Relaxed point defects in AlGaMg4Na2Te8 (P1)

Each is one defect in a periodic cell, named by the atoms that it adds and removes. Nearby atoms may have rearranged, and its site needn't be the most stable one. Unless it was free, the lattice is the bulk crystal's, which may come from another functional.

Ga in place of one Te atom (Al3Ga4Mg12Na6Te23, charge +3), relaxed in r2SCAN+rVV10:
48
Lattice="0.0367 8.0282 -7.4729 9.0406 0.0063 -7.4696 -8.9728 -8.0221 -7.463" pbc="T T T"
Te 0.303 -1.099 -19.707
Al 0.087 1.286 -18.663
Te -0.115 1.553 -16.089
Te 2.296 -2.199 -16.037
Te -2.091 -2.687 -15.901
Te -4.461 1.052 -15.808
Mg -2.082 -5.326 -15.097
Ga -4.259 -1.508 -15.134
Mg 0.014 -0.988 -15.009
Mg -2.34 2.634 -14.79
Na 2.355 2.613 -14.763
Mg -6.898 -0.076 -14.173
Te -4.571 -1.293 -12.484
Te -2.211 -5.999 -12.392
Te 4.478 -1.479 -12.406
Te 4.264 6.612 -12.407
Te -0.069 -1.134 -12.24
Te 2.166 -5.444 -12.12
Te 6.844 2.398 -12.023
Te -2.133 2.625 -11.984
Te 2.096 2.653 -11.808
Na -2.288 -3.038 -11.454
Mg 2.147 -2.605 -11.474
Na 6.848 5.33 -11.48
Mg 4.38 1.096 -11.412
Mg -6.665 -2.712 -11.277
Mg -4.624 -6.904 -11.158
Mg -4.423 1.229 -11.237
Al -0.041 1.247 -11.171
Mg 2.093 5.376 -11.158
Te 2.28 -2.679 -8.593
Te 4.718 1.056 -8.605
Te 0.167 1.054 -8.544
Te 9.029 1.144 -8.523
Te -2.484 -2.827 -8.409
Te -4.376 1.113 -8.432
Te 2.374 5.651 -8.396
Na -6.779 -4.963 -7.734
Mg -0.134 -1.55 -7.566
Ga -4.499 -1.363 -7.568
Na 2.399 2.802 -7.554
Ga 3.663 -0.919 -7.389
Mg -2.059 1.66 -7.169
Ga 7.105 -0.534 -6.891
Te -0.076 -1.223 -4.727
Te 2.111 2.599 -4.494
Al 0.008 1.192 -3.711
Na -2.305 -2.607 -3.235

Ga in place of one Te atom (Al3Ga4Mg12Na6Te23, charge -1), relaxed in r2SCAN+rVV10:
48
Lattice="0.0367 8.0282 -7.4729 9.0406 0.0063 -7.4696 -8.9728 -8.0221 -7.463" pbc="T T T"
Te 0.267 -1.075 -19.642
Al 0.18 1.346 -18.675
Te 0.246 1.3 -16.052
Te 0.096 -6.627 -15.98
Te -4.302 0.987 -15.975
Te 2.556 -2.359 -15.876
Te -2.208 -2.747 -15.63
Te 6.754 5.485 -15.621
Mg -2.078 2.425 -15.084
Ga -4.419 -1.436 -14.97
Mg 0.158 -1.273 -14.977
Na 2.815 2.609 -14.975
Mg -2.205 -5.466 -14.917
Mg 6.322 2.913 -14.575
Te -4.502 -1.342 -12.375
Te 4.538 -1.328 -12.287
Te -2.141 2.46 -12.325
Te 4.447 6.637 -12.311
Te 0.149 -1.152 -12.172
Te -2.096 -5.615 -12.116
Te 2.242 -5.271 -11.929
Te 2.127 2.629 -11.86
Te 6.872 2.553 -11.881
Mg -4.501 -6.837 -11.284
Al -0.094 1.276 -11.253
Na -2.171 -2.732 -11.166
Mg -6.656 -2.576 -11.152
Mg 2.35 -2.545 -11.181
Mg -4.427 1.209 -11.221
Mg 2.211 5.394 -11.244
Mg 4.504 1.165 -11.139
Na 6.904 5.454 -11.147
Ga -3.808 1.103 -8.669
Te -0.821 1.179 -8.672
Te 2.353 -2.455 -8.365
Te 2.351 5.438 -8.441
Te 4.456 1.232 -8.313
Te -2.249 -2.916 -8.191
Ga -4.185 -1.067 -7.558
Na 1.763 2.534 -7.581
Na -6.486 -5.195 -7.466
Mg -0.095 -1.31 -7.501
Ga 4.509 -1.238 -7.464
Mg 0.101 6.854 -7.49
Te 0.072 -1.048 -4.687
Te 2.162 2.724 -4.514
Na -2.187 -2.795 -3.702
Al 0.056 1.369 -3.672

Ga in place of one Te atom (Al3Ga4Mg12Na6Te23, charge +2, atomic moments summing to 0.5 μB), relaxed in r2SCAN+rVV10:
48
Lattice="0.0367 8.0282 -7.4729 9.0406 0.0063 -7.4696 -8.9728 -8.0221 -7.463" pbc="T T T"
Te 0.296 -1.053 -19.692
Al 0.044 1.296 -18.639
Te 0.003 -6.497 -16.003
Te -0.001 1.309 -16.022
Te 2.386 -2.344 -15.871
Te -4.536 1.063 -15.807
Te -2.305 -2.736 -15.655
Te 6.736 5.588 -15.732
Mg -2.279 2.485 -15.065
Ga -4.468 -1.428 -14.959
Na 2.495 2.615 -14.991
Mg -2.287 -5.428 -14.871
Mg -0.039 -1.231 -14.925
Te -4.411 -1.473 -12.302
Te 4.495 -1.255 -12.218
Te -2.198 2.537 -12.248
Te 4.525 6.654 -12.238
Te -2.202 -5.686 -12.092
Te 0.113 -1.079 -12.133
Te 6.799 2.525 -12.042
Te 2.107 2.753 -11.911
Mg -4.573 1.194 -11.837
Te 2.164 -5.258 -11.706
Al -0.037 1.371 -11.316
Mg -4.606 -6.834 -11.164
Na -2.019 -2.902 -11.169
Mg -6.691 -2.578 -11.188
Na 6.989 5.401 -11.158
Mg 2.271 5.491 -11.165
Mg 2.284 -2.48 -11.111
Mg 4.409 1.288 -11.138
Ga -3.178 -0.099 -9.333
Te -0.583 1.192 -8.673
Te 4.498 1.184 -8.361
Te 2.296 5.475 -8.375
Te 2.381 -2.467 -8.317
Te -2.3 -2.69 -8.127
Na 2.025 2.567 -7.541
Mg 0.076 6.988 -7.542
Mg 0.055 -1.267 -7.351
Ga 4.494 -1.221 -7.367
Na -6.725 -5.128 -7.266
Ga -4.528 -1.251 -7.347
Mg -1.814 3.177 -7.152
Te 0.126 -0.982 -4.61
Te 2.129 2.76 -4.509
Na -2.14 -2.688 -3.78
Al 0.011 1.451 -3.673

Ga in place of one Na atom (Al3Ga4Mg12Na5Te24, charge +2), relaxed in r2SCAN+rVV10:
48
Lattice="0.0367 8.0282 -7.4729 9.0406 0.0063 -7.4696 -8.9728 -8.0221 -7.463" pbc="T T T"
Te 0.201 -1.126 -19.626
Al 0.021 1.298 -18.779
Te -0.014 1.304 -16.158
Te 0.095 -6.473 -15.96
Te 4.493 0.982 -15.908
Te 2.404 -2.786 -15.764
Te -4.55 1.293 -15.788
Te -2.416 -2.54 -15.717
Te 6.717 5.264 -15.602
Mg -0.027 -1.234 -14.984
Mg -2.277 -5.228 -14.876
Mg -2.155 2.633 -14.916
Ga -4.592 -1.277 -14.837
Na 2.284 2.732 -14.821
Te 4.581 -1.381 -12.288
Te 4.498 6.729 -12.312
Te 2.197 -5.346 -12.202
Te -4.504 -1.383 -12.239
Te 0.21 -1.049 -12.233
Te -2.171 -5.519 -12.117
Te -2.107 2.445 -12.15
Te 6.89 2.446 -12.131
Te 2.223 2.737 -11.828
Mg -4.556 -6.77 -11.26
Mg 2.317 -2.528 -11.265
Na 6.842 5.285 -11.267
Na -2.032 -2.674 -11.197
Mg -6.722 -2.64 -11.178
Mg -4.414 1.173 -11.239
Mg 4.534 1.202 -11.241
Al 0.076 1.344 -11.183
Mg 2.313 5.479 -11.204
Te -0.082 1.328 -8.574
Te 2.382 -2.484 -8.459
Te 4.799 1.062 -8.464
Te 2.282 5.634 -8.402
Te -2.234 -2.72 -8.207
Na 2.397 2.692 -7.629
Ga -6.744 -5.372 -7.456
Ga 4.554 -1.348 -7.469
Mg 0.066 -1.194 -7.451
Mg -2.332 2.489 -7.47
Mg -0.065 6.828 -7.47
Ga -4.373 -1.438 -7.412
Te 0.119 -1.064 -4.635
Te 2.172 2.739 -4.559
Al 0.074 1.388 -3.793
Na -2.104 -2.77 -3.645

Ga in place of one Mg atom (Al3Ga4Mg11Na6Te24, charge -1), relaxed in r2SCAN+rVV10:
48
Lattice="0.0367 8.0282 -7.4729 9.0406 0.0063 -7.4696 -8.9728 -8.0221 -7.463" pbc="T T T"
Te 0.263 -1.002 -19.81
Al 0.154 1.319 -18.65
Te 5.486 4.64 -16.082
Te 0.181 -6.606 -15.997
Te -4.211 1.081 -15.958
Te 0.189 1.334 -16.014
Te 2.292 -2.62 -15.908
Te -2.22 -2.739 -15.614
Na 2.663 2.994 -15.118
Ga -4.38 -1.339 -14.959
Mg -2.067 2.526 -14.955
Mg -2.099 -5.495 -14.915
Mg 0.066 -1.212 -14.915
Te 4.55 6.673 -12.361
Te 4.538 -1.38 -12.293
Te -4.456 -1.3 -12.315
Te -2.082 2.473 -12.161
Te -2.07 -5.547 -12.109
Te 0.238 -1.059 -12.128
Te 6.91 2.552 -12.092
Te 2.23 2.753 -11.972
Te 2.265 -5.252 -11.771
Mg -4.464 -6.8 -11.283
Mg -6.713 -2.526 -11.269
Mg 4.535 1.218 -11.274
Na -2.079 -2.685 -11.171
Mg -4.421 1.237 -11.156
Al 0.091 1.373 -11.194
Na 7.003 5.441 -11.157
Mg 2.349 5.476 -11.182
Mg 2.362 -2.539 -11.014
Te -0.045 1.531 -8.561
Te 4.76 0.99 -8.48
Te -4.377 0.865 -8.384
Te 2.385 5.668 -8.408
Te 1.858 -2.186 -8.312
Te -2.381 -2.782 -8.156
Ga -0.375 6.644 -7.819
Na 2.502 2.773 -7.578
Ga -4.597 -1.521 -7.452
Ga 4.22 -1.403 -7.495
Mg -0.387 -0.96 -7.352
Mg -2.34 2.524 -7.398
Na -6.479 -5.387 -7.273
Te 0.138 -0.997 -4.597
Te 2.217 2.753 -4.532
Al 0.08 1.443 -3.663
Na -2.069 -2.711 -3.603

Al in place of one Te atom (Al4Ga3Mg12Na6Te23, charge +1), relaxed in r2SCAN+rVV10:
48
Lattice="0.0367 8.0282 -7.4729 9.0406 0.0063 -7.4696 -8.9728 -8.0221 -7.463" pbc="T T T"
Te 0.229 -1.073 -19.658
Al 0.08 1.315 -18.649
Te 0.005 -6.55 -15.98
Te -0.014 1.368 -16.032
Te -4.525 1.076 -15.921
Te 2.481 -2.174 -15.783
Te -2.298 -2.728 -15.697
Te 6.726 5.506 -15.697
Mg -2.316 2.581 -15.163
Ga -4.496 -1.416 -15.053
Na 2.704 2.34 -15.137
Mg -0.018 -1.211 -14.964
Mg -2.28 -5.413 -14.88
Te -4.506 -1.446 -12.457
Te -2.164 2.561 -12.353
Te 4.512 6.676 -12.251
Te -2.156 -5.611 -12.104
Te 0.097 -1.117 -12.143
Te 4.471 -1.378 -12.018
Te 6.776 2.438 -12.015
Te 2.156 2.675 -12.002
Te 2.239 -5.344 -11.773
Mg -4.4 1.111 -11.478
Al -0.043 1.362 -11.405
Mg 2.263 5.428 -11.269
Mg -4.584 -6.78 -11.24
Na -2.174 -2.794 -11.183
Na 6.933 5.332 -11.194
Mg 2.216 -2.603 -11.071
Mg -6.685 -2.468 -11.089
Mg 4.391 1.188 -11.054
Al -3.2 0.015 -9.152
Te -0.56 1.198 -8.713
Te 2.273 5.457 -8.485
Te 2.376 -2.61 -8.266
Te 4.461 1.168 -8.282
Te -2.387 -2.549 -8.147
Na 1.993 2.609 -7.47
Mg 0.083 6.928 -7.513
Na -6.67 -5.048 -7.358
Mg 0.038 -1.32 -7.429
Ga 4.469 -1.279 -7.379
Ga -4.536 -0.759 -7.101
Mg -1.907 3.057 -7.142
Te 0.157 -0.969 -4.685
Te 2.104 2.839 -4.445
Na -2.055 -2.71 -3.76
Al 0.03 1.432 -3.655

Al in place of one Te atom (Al4Ga3Mg12Na6Te23, charge +3), loosely relaxed in r2SCAN+rVV10:
48
Lattice="0.0367 8.0282 -7.4729 9.0406 0.0063 -7.4696 -8.9728 -8.0221 -7.463" pbc="T T T"
Te -0.035 -0.997 -19.954
Al -0.103 1.393 -18.726
Te 2.311 -2.208 -16.092
Te -0.138 1.456 -16.124
Te -2.095 -2.737 -15.779
Te -4.483 1.045 -15.796
Ga -4.288 -1.525 -15.135
Mg 0.046 -1.046 -14.969
Al 7.397 6.911 -14.975
Mg -2.167 -5.374 -14.896
Mg -2.318 2.619 -14.82
Na 2.304 2.607 -14.816
Mg -6.9 -0.067 -14.191
Te -4.788 -1.291 -12.495
Te 4.474 -1.498 -12.41
Te 4.429 6.704 -12.332
Te 2.079 -5.469 -12.164
Te 0.024 -1.121 -12.205
Te -2.307 -5.493 -12.148
Te 6.811 2.344 -12.102
Te -2.147 2.554 -12.01
Te 2.141 2.672 -11.853
Mg 2.193 -2.651 -11.394
Mg 4.38 1.065 -11.376
Mg -6.955 -2.645 -11.35
Na -2.377 -2.617 -11.275
Mg -4.489 1.234 -11.261
Na 6.809 5.209 -11.309
Mg -4.585 -6.794 -11.15
Al 0.009 1.276 -11.183
Mg 2.214 5.394 -11.215
Te 0.216 1.096 -8.56
Te 2.552 -2.652 -8.534
Te 8.886 1.027 -8.508
Te -4.407 1.102 -8.464
Te 4.683 1.182 -8.548
Te 2.355 5.629 -8.433
Te -2.356 -2.777 -8.293
Na -6.857 -4.984 -7.811
Ga -4.464 -1.367 -7.575
Mg 0.085 -1.504 -7.544
Ga 4.265 -1.075 -7.416
Na 2.372 2.81 -7.385
Mg -2.063 1.66 -7.266
Te -0.045 -1.292 -4.698
Te 2.017 2.616 -4.35
Al -0.071 1.13 -3.748
Na -2.334 -2.702 -3.23

Al in place of one Te atom (Al4Ga3Mg12Na6Te23, charge -1), relaxed in r2SCAN+rVV10:
48
Lattice="0.0367 8.0282 -7.4729 9.0406 0.0063 -7.4696 -8.9728 -8.0221 -7.463" pbc="T T T"
Te 0.269 -1.081 -19.643
Al 0.169 1.343 -18.682
Te 0.264 1.284 -16.061
Te 0.099 -6.627 -15.972
Te -4.281 0.969 -15.99
Te 2.562 -2.379 -15.862
Te -2.205 -2.755 -15.623
Te 6.757 5.51 -15.633
Mg -2.057 2.401 -15.089
Ga -4.419 -1.446 -14.972
Mg 0.162 -1.285 -14.971
Na 2.83 2.61 -15.002
Mg -2.207 -5.471 -14.917
Mg 6.284 2.98 -14.523
Te -4.507 -1.319 -12.381
Te 4.535 -1.337 -12.259
Te -2.146 2.458 -12.333
Te 4.447 6.634 -12.323
Te 0.135 -1.154 -12.168
Te -2.106 -5.613 -12.116
Te 2.2 -5.246 -11.967
Te 2.12 2.626 -11.881
Te 6.879 2.568 -11.848
Mg -4.504 -6.842 -11.291
Mg -4.479 1.248 -11.25
Al -0.098 1.277 -11.26
Mg 2.209 5.39 -11.258
Na -2.191 -2.723 -11.161
Mg 2.33 -2.54 -11.173
Mg -6.645 -2.564 -11.142
Mg 4.502 1.176 -11.149
Na 6.901 5.469 -11.136
Al -3.713 1.043 -8.662
Te -0.822 1.194 -8.664
Te 2.352 5.432 -8.453
Te 2.347 -2.449 -8.362
Te 4.445 1.245 -8.32
Te -2.239 -2.94 -8.185
Na 1.76 2.542 -7.565
Na -6.465 -5.223 -7.493
Mg -0.102 -1.31 -7.499
Ga 4.506 -1.225 -7.475
Ga -4.187 -1.119 -7.514
Mg 0.111 6.855 -7.491
Te 0.072 -1.036 -4.689
Te 2.166 2.733 -4.506
Na -2.173 -2.804 -3.708
Al 0.062 1.377 -3.661

Al in place of one Te atom (Al4Ga3Mg12Na6Te23, charge +2, atomic moments summing to 0.4 μB), loosely relaxed in r2SCAN+rVV10:
48
Lattice="0.0367 8.0282 -7.4729 9.0406 0.0063 -7.4696 -8.9728 -8.0221 -7.463" pbc="T T T"
Te 0.323 -1.067 -19.69
Al 0.07 1.278 -18.629
Te -0.006 -6.514 -16.012
Te 0.011 1.271 -16.014
Te 2.367 -2.43 -15.819
Te -4.52 1.046 -15.827
Te 6.732 5.577 -15.764
Te -2.326 -2.76 -15.593
Mg -2.271 2.491 -15.126
Na 2.481 2.623 -14.978
Mg -2.295 -5.463 -14.864
Ga -4.462 -1.412 -14.899
Mg -0.034 -1.272 -14.928
Te 4.453 -1.202 -12.313
Te -2.189 2.605 -12.308
Te -4.397 -1.409 -12.212
Te 4.54 6.611 -12.245
Te -2.194 -5.746 -12.092
Te 0.094 -1.056 -12.135
Te 6.81 2.554 -12.021
Te 2.109 2.77 -11.884
Te 2.172 -5.248 -11.686
Mg -4.521 1.254 -11.67
Al -0.058 1.406 -11.367
Mg -4.61 -6.876 -11.175
Na -1.993 -2.959 -11.238
Mg 2.291 -2.453 -11.154
Mg -6.683 -2.583 -11.129
Mg 4.419 1.286 -11.134
Na 7.016 5.43 -11.089
Mg 2.274 5.504 -11.137
Al -3.065 -0.231 -9.292
Te -0.671 1.171 -8.712
Te 2.399 -2.474 -8.355
Te 4.478 1.172 -8.354
Te 2.305 5.485 -8.343
Te -2.293 -2.665 -8.184
Ga -4.653 -1.005 -7.455
Na 2.011 2.573 -7.534
Mg 0.062 6.976 -7.537
Mg 0.075 -1.301 -7.382
Ga 4.498 -1.239 -7.373
Na -6.718 -5.212 -7.232
Mg -1.872 3.175 -7.146
Te 0.147 -0.975 -4.641
Te 2.148 2.759 -4.506
Na -2.188 -2.609 -3.833
Al 0.023 1.452 -3.685

Mg in place of one Na atom (Al6Ga6Mg25Na11Te48, charge +1), relaxed in r2SCAN+rVV10:
96
Lattice="9.0387 -8.0178 -7.4652 -9.0425 -8.0303 7.474 -8.938 -8.018 -14.9315" pbc="T T T"
Te -2.106 -13.581 -19.591
Al 0.066 -14.719 -18.657
Te -0.018 -14.729 -16.033
Te -4.387 -14.963 -15.866
Te -6.611 -10.495 -15.861
Te -6.615 -18.523 -15.843
Te -2.285 -10.743 -15.631
Ga -4.417 -17.404 -14.954
Na -6.684 -21.363 -14.891
Mg -2.229 -13.475 -14.946
Na -6.682 -13.332 -14.887
Na 2.329 -13.331 -14.878
Ga -4.434 -9.351 -14.917
Te -4.458 -17.455 -12.256
Te -4.464 -9.31 -12.288
Te -8.819 -17.107 -12.169
Te -8.831 -9.115 -12.166
Te 0.113 -9.031 -12.163
Te -11.143 -13.58 -12.123
Te -2.157 -13.613 -12.146
Te -6.836 -21.355 -11.882
Te 2.138 -13.358 -11.882
Te -6.805 -13.321 -11.876
Na -11.112 -18.762 -11.174
Mg -6.759 -18.65 -11.168
Mg -4.512 -14.828 -11.216
Al -8.963 -14.691 -11.184
Al -0.002 -14.719 -11.16
Na -2.117 -10.769 -11.191
Na -11.127 -10.733 -11.194
Mg -6.685 -10.572 -11.195
Mg 2.252 -10.583 -11.224
Mg -4.51 -6.761 -11.209
Te -9.059 -14.705 -8.564
Te -0.067 -14.715 -8.559
Te -0.038 -6.685 -8.562
Te -6.683 -18.534 -8.386
Te -13.407 -14.945 -8.397
Te -4.414 -14.936 -8.433
Te -6.655 -10.497 -8.394
Te 2.353 -10.504 -8.432
Te -4.418 -6.92 -8.424
Te -11.312 -10.756 -8.183
Te -2.324 -10.734 -8.179
Ga -4.515 -17.362 -7.497
Mg -9.035 -17.251 -7.481
Mg -11.267 -13.469 -7.454
Ga -4.471 -9.356 -7.457
Ga 4.529 -9.36 -7.463
Mg -9.014 -9.259 -7.493
Mg 0.005 -9.252 -7.49
Mg -2.262 -5.458 -7.492
Mg -2.269 -13.459 -7.448
Na -6.7 -13.326 -7.426
Na 2.301 -13.324 -7.405
Te -4.533 -17.434 -4.883
Te 4.459 -9.362 -4.835
Te -4.577 -9.336 -4.832
Te -2.182 -13.582 -4.667
Te 0.105 -9.099 -4.699
Te -2.177 -5.532 -4.704
Te -11.159 -13.401 -4.596
Te -8.993 -9.214 -4.628
Te -6.811 -13.335 -4.425
Te 2.15 -13.322 -4.402
Te 2.163 -5.295 -4.403
Mg -4.508 -14.873 -3.76
Mg -4.529 -6.785 -3.751
Mg 4.47 -6.813 -3.751
Al -8.957 -14.654 -3.687
Al 0.001 -14.709 -3.736
Mg -11.227 -10.685 -3.729
Na -2.182 -10.735 -3.71
Mg -6.733 -10.629 -3.695
Mg 2.243 -10.583 -3.725
Al 0.006 -6.67 -3.744
Na -2.157 -2.718 -3.68
Te -0.101 -14.726 -1.121
Te -0.1 -6.694 -1.128
Te -4.445 -14.966 -0.967
Te -4.453 -6.931 -0.957
Te -11.369 -10.734 -0.88
Te -6.675 -10.518 -0.918
Te -2.356 -10.753 -0.699
Te -2.359 -2.728 -0.693
Mg -2.302 -13.488 0.014
Ga -4.493 -9.358 0.022
Mg -9.015 -9.248 -0.034
Mg -0.055 -9.236 -0.031
Mg -2.302 -5.46 0.01
Mg -0.041 -1.221 -0.029
Na -6.715 -13.347 0.075
Te -4.563 -9.357 2.646
Te -8.938 -9.12 2.749
Mg -6.788 -10.586 3.741
Mg -4.567 -6.804 3.728

Mg in place of one Ga atom (Al6Ga5Mg25Na12Te48, charge -1), relaxed in r2SCAN+rVV10:
96
Lattice="9.0387 -8.0178 -7.4652 -9.0425 -8.0303 7.474 -8.938 -8.018 -14.9315" pbc="T T T"
Te -2.086 -13.575 -19.626
Al 0.086 -14.693 -18.656
Te -0.017 -14.717 -16.043
Te -6.755 -18.571 -15.907
Te -4.38 -14.838 -15.933
Te -6.615 -10.483 -15.862
Te -2.274 -10.718 -15.63
Mg -2.254 -13.466 -14.956
Na -6.669 -21.346 -14.876
Mg -4.43 -17.401 -14.939
Na 2.343 -13.351 -14.88
Na -6.664 -13.327 -14.882
Te -4.502 -9.358 -12.298
Te -4.506 -17.396 -12.182
Te -8.865 -17.138 -12.167
Te -8.85 -9.098 -12.17
Te -11.145 -13.588 -12.134
Te -2.145 -13.581 -12.139
Te 0.159 -9.096 -12.147
Te -6.815 -21.335 -11.862
Te -6.811 -13.325 -11.869
Te 2.193 -13.317 -11.873
Na -11.142 -18.775 -11.166
Mg -6.705 -18.586 -11.154
Mg -4.498 -14.87 -11.194
Al -8.957 -14.721 -11.201
Al 0.032 -14.696 -11.199
Na -2.122 -10.75 -11.178
Na -11.128 -10.747 -11.153
Mg -6.722 -10.591 -11.195
Mg 2.3 -10.58 -11.197
Mg -4.502 -6.799 -11.229
Te -9.026 -14.769 -8.586
Te -0.057 -14.718 -8.577
Te -0.051 -6.687 -8.578
Te -13.394 -14.942 -8.408
Te -4.416 -14.937 -8.381
Te -6.611 -10.494 -8.399
Te 2.361 -10.497 -8.402
Te -4.39 -6.93 -8.427
Te -6.657 -18.551 -8.348
Te -11.184 -10.821 -8.186
Te -2.303 -10.749 -8.169
Ga -13.468 -17.374 -7.452
Ga -4.479 -17.38 -7.452
Mg -9.005 -17.282 -7.468
Mg -11.203 -13.473 -7.48
Ga -4.449 -9.359 -7.454
Mg -9.001 -9.27 -7.506
Mg 0.002 -9.238 -7.504
Mg -2.257 -5.449 -7.456
Mg -2.259 -13.479 -7.447
Na -6.717 -13.321 -7.414
Na 2.302 -13.326 -7.423
Ga 4.532 -9.355 -7.43
Te -4.525 -17.384 -4.82
Te -4.517 -9.369 -4.825
Te 4.449 -9.343 -4.815
Te -11.176 -13.596 -4.668
Te -2.17 -13.584 -4.654
Te -8.876 -9.098 -4.698
Te 0.112 -9.085 -4.729
Te -2.187 -5.56 -4.664
Te -6.849 -13.32 -4.407
Te 2.16 -13.337 -4.437
Te 2.134 -5.286 -4.445
Mg -4.537 -6.813 -3.751
Mg -4.534 -14.833 -3.749
Al -9.003 -14.701 -3.72
Al 0.02 -14.706 -3.724
Na -11.166 -10.746 -3.709
Na -2.129 -10.744 -3.694
Mg -6.752 -10.58 -3.73
Mg 2.215 -10.596 -3.704
Mg 4.477 -6.762 -3.729
Al 0.005 -6.676 -3.729
Na -2.147 -2.726 -3.706
Te -0.093 -14.733 -1.112
Te -0.099 -6.697 -1.116
Te -4.445 -14.963 -0.952
Te -4.453 -6.936 -0.955
Te -6.706 -10.503 -0.932
Te -11.362 -10.752 -0.687
Te -2.4 -10.747 -0.7
Te -2.364 -2.727 -0.701
Mg -2.295 -13.478 0.001
Na -6.732 -13.334 0.047
Ga -4.528 -9.366 0.02
Mg -0.054 -9.271 -0.04
Mg -9.057 -9.248 -0.018
Mg -2.299 -5.464 0.007
Mg -0.042 -1.226 -0.026
Te -4.583 -9.364 2.645
Te -8.923 -9.111 2.772
Mg -4.564 -6.807 3.728
Mg -6.794 -10.6 3.752

Mg in place of one Al atom (Al5Ga6Mg25Na12Te48, charge -1), relaxed in r2SCAN+rVV10:
96
Lattice="9.0387 -8.0178 -7.4652 -9.0425 -8.0303 7.474 -8.938 -8.018 -14.9315" pbc="T T T"
Te -2.241 -13.529 -19.656
Mg 0.091 -14.67 -18.681
Te -6.618 -18.512 -15.864
Te -4.382 -14.934 -15.896
Te -0.017 -14.688 -15.927
Te -6.595 -10.494 -15.894
Te -2.282 -10.741 -15.631
Na -6.667 -21.347 -14.867
Ga -4.43 -17.358 -14.929
Mg -2.213 -13.487 -14.9
Na -6.666 -13.319 -14.882
Na 2.346 -13.317 -14.886
Ga -4.425 -9.354 -14.918
Te -4.458 -17.331 -12.306
Te -4.485 -9.346 -12.297
Te -8.836 -17.135 -12.154
Te -8.85 -9.209 -12.217
Te 0.172 -9.094 -12.171
Te -11.142 -13.589 -12.134
Te -2.141 -13.549 -12.095
Te -6.669 -21.259 -11.904
Te -6.801 -13.339 -11.876
Te 2.194 -13.311 -11.871
Na -11.135 -18.793 -11.177
Mg -6.653 -18.604 -11.214
Mg -4.488 -14.809 -11.206
Al -8.954 -14.71 -11.199
Al 0.039 -14.699 -11.199
Na -11.124 -10.739 -11.181
Na -2.113 -10.72 -11.158
Mg -6.733 -10.584 -11.229
Mg 2.296 -10.58 -11.191
Mg -4.486 -6.768 -11.246
Te -9.071 -14.716 -8.58
Te -0.048 -14.715 -8.577
Te -0.04 -6.682 -8.583
Te -6.648 -18.509 -8.399
Te -13.414 -14.954 -8.424
Te -4.406 -14.949 -8.406
Te -6.654 -10.498 -8.409
Te 2.344 -10.496 -8.397
Te -4.398 -6.932 -8.433
Te -11.322 -10.739 -8.163
Te -2.319 -10.741 -8.155
Ga -4.479 -17.381 -7.45
Mg -9.017 -17.268 -7.495
Mg -11.276 -13.466 -7.461
Mg -2.254 -13.475 -7.465
Ga -4.483 -9.357 -7.465
Ga 4.533 -9.357 -7.458
Mg -9.01 -9.198 -7.475
Mg -0.007 -9.233 -7.495
Mg -2.263 -5.458 -7.473
Na -6.707 -13.327 -7.433
Na 2.305 -13.323 -7.414
Te -4.53 -17.386 -4.827
Te -4.533 -9.354 -4.835
Te 4.459 -9.356 -4.837
Te -11.136 -13.588 -4.671
Te -2.168 -13.587 -4.674
Te -8.887 -9.116 -4.665
Te 0.112 -9.095 -4.705
Te -2.193 -5.562 -4.678
Te -6.827 -13.316 -4.423
Te 2.149 -13.314 -4.412
Te 2.114 -5.293 -4.42
Mg -4.526 -14.833 -3.763
Mg 4.459 -6.779 -3.776
Al -8.969 -14.702 -3.729
Al 0.009 -14.703 -3.709
Na -11.168 -10.76 -3.697
Na -2.158 -10.748 -3.729
Mg -6.744 -10.583 -3.719
Mg 2.25 -10.576 -3.725
Mg -4.543 -6.806 -3.75
Al -0.012 -6.676 -3.725
Na -2.147 -2.724 -3.732
Te -0.108 -14.731 -1.102
Te -0.099 -6.692 -1.107
Te -4.457 -14.97 -0.983
Te -4.448 -6.929 -0.955
Te -6.678 -10.503 -0.924
Te -11.361 -10.749 -0.69
Te -2.351 -10.733 -0.732
Te -2.376 -2.73 -0.74
Mg -2.333 -13.473 0.023
Ga -4.49 -9.361 0.011
Mg -9.043 -9.244 -0.027
Mg -0.038 -9.246 -0.014
Mg -2.303 -5.445 0.008
Mg -0.031 -1.256 -0.011
Na -6.717 -13.336 0.06
Te -4.567 -9.349 2.631
Te -8.917 -9.1 2.763
Mg -6.779 -10.591 3.73
Mg -4.568 -6.804 3.716
